Relaxed surfaces of SnS2 (Fd-3m)

Miller indices refer to the conventional cell with roughly a = 10.4 Å. A slab's termination, or an adsorbate's site, needn't be the most stable one. Unless it was free, the lattice is the bulk crystal's, which may come from another functional.

A (111) slab (32 S and 16 Sn atoms), relaxed in r2SCAN:
48
Lattice="7.3828 0 0 0 12.7874 0 0 0 26.3361" pbc="T T F"
Sn 1.718 1.231 7.054
S 6.701 7.969 8.43
S 5.648 6.116 8.454
S 1.721 11.885 8.545
S 3.563 2.192 8.625
S 5.38 11.768 8.572
S 7.31 2.225 8.676
S 1.706 5.409 8.752
S 3.258 8.685 8.807
Sn 7.257 0.038 10.044
Sn 5.204 9.604 9.997
Sn 3.569 0.058 10.076
Sn 1.787 3.251 10.15
Sn 3.546 6.609 10.088
Sn 7.342 6.413 10.399
S 7.168 10.65 11.389
S 1.744 1.093 11.541
S 3.633 4.392 11.513
S 5.439 1.032 11.579
S 5.412 7.537 11.622
S 3.581 10.773 11.613
S 0.017 4.294 11.756
S 1.774 7.458 11.787
Sn 5.446 11.711 13.052
Sn 1.916 5.335 13.226
S 5.589 9.588 14.491
S 7.345 12.752 14.522
S 1.923 3.227 14.699
S 5.619 3.165 14.737
S 3.781 6.273 14.665
S 1.951 9.51 14.656
S 3.729 12.654 14.765
S 0.194 6.396 14.889
Sn 0.021 10.633 15.879
Sn 5.575 1.008 16.128
Sn 0.105 4.221 16.234
Sn 3.793 4.201 16.202
Sn 3.817 10.437 16.19
Sn 2.159 7.442 16.281
S 4.105 8.362 17.471
S 5.656 11.637 17.526
S 0.053 2.034 17.602
S 3.8 2.067 17.653
S 5.642 5.162 17.733
S 1.982 5.278 17.707
S 0.661 9.077 17.848
S 1.714 10.93 17.824
Sn 5.645 3.028 19.224

A (111) slab (32 S and 16 Sn atoms), relaxed in r2SCAN with the first 24 atoms held:
48
Lattice="7.3828 0 0 0 12.7874 0 0 0 24.8102" pbc="T T F"
S 5.537 1.012 10.116
S 1.846 1.066 10.079
S 0.046 4.289 10.116
S 3.645 4.289 10.116
S 1.846 7.406 10.116
S 5.537 7.459 10.079
S 3.738 10.683 10.116
S 7.337 10.683 10.116
Sn 1.846 5.328 11.642
Sn 5.537 11.722 11.642
S 5.537 3.197 13.206
S 1.846 3.25 13.168
S 0.046 6.367 13.168
S 3.645 6.367 13.168
S 1.846 9.591 13.206
S 5.537 9.644 13.168
S 3.738 12.761 13.168
S 7.337 12.761 13.168
Sn 5.537 1.066 14.656
Sn 0 4.262 14.656
Sn 3.691 4.262 14.656
Sn 1.846 7.459 14.656
Sn 0 10.656 14.656
Sn 3.691 10.656 14.656
S 3.071 1.461 6.842
S 4.312 7.855 6.842
S 5.389 6.01 6.864
S 1.994 12.403 6.864
S 1.843 5.247 7.16
S 5.54 11.641 7.16
S 7.056 2.221 7.273
S 0.327 8.615 7.273
Sn 7.347 0.111 8.544
Sn 1.589 3.115 8.537
Sn 0.036 6.504 8.544
Sn 5.794 9.509 8.537
Sn 3.624 6.324 8.745
Sn 3.759 12.718 8.745
S 3.73 2.154 16.131
S 7.345 2.155 16.131
S 1.846 5.328 16.126
S 5.538 5.283 16.131
S 0.038 8.548 16.131
S 3.653 8.547 16.131
S 1.845 11.677 16.131
S 5.537 11.722 16.126
Sn 5.537 3.197 17.683
Sn 1.845 9.591 17.683
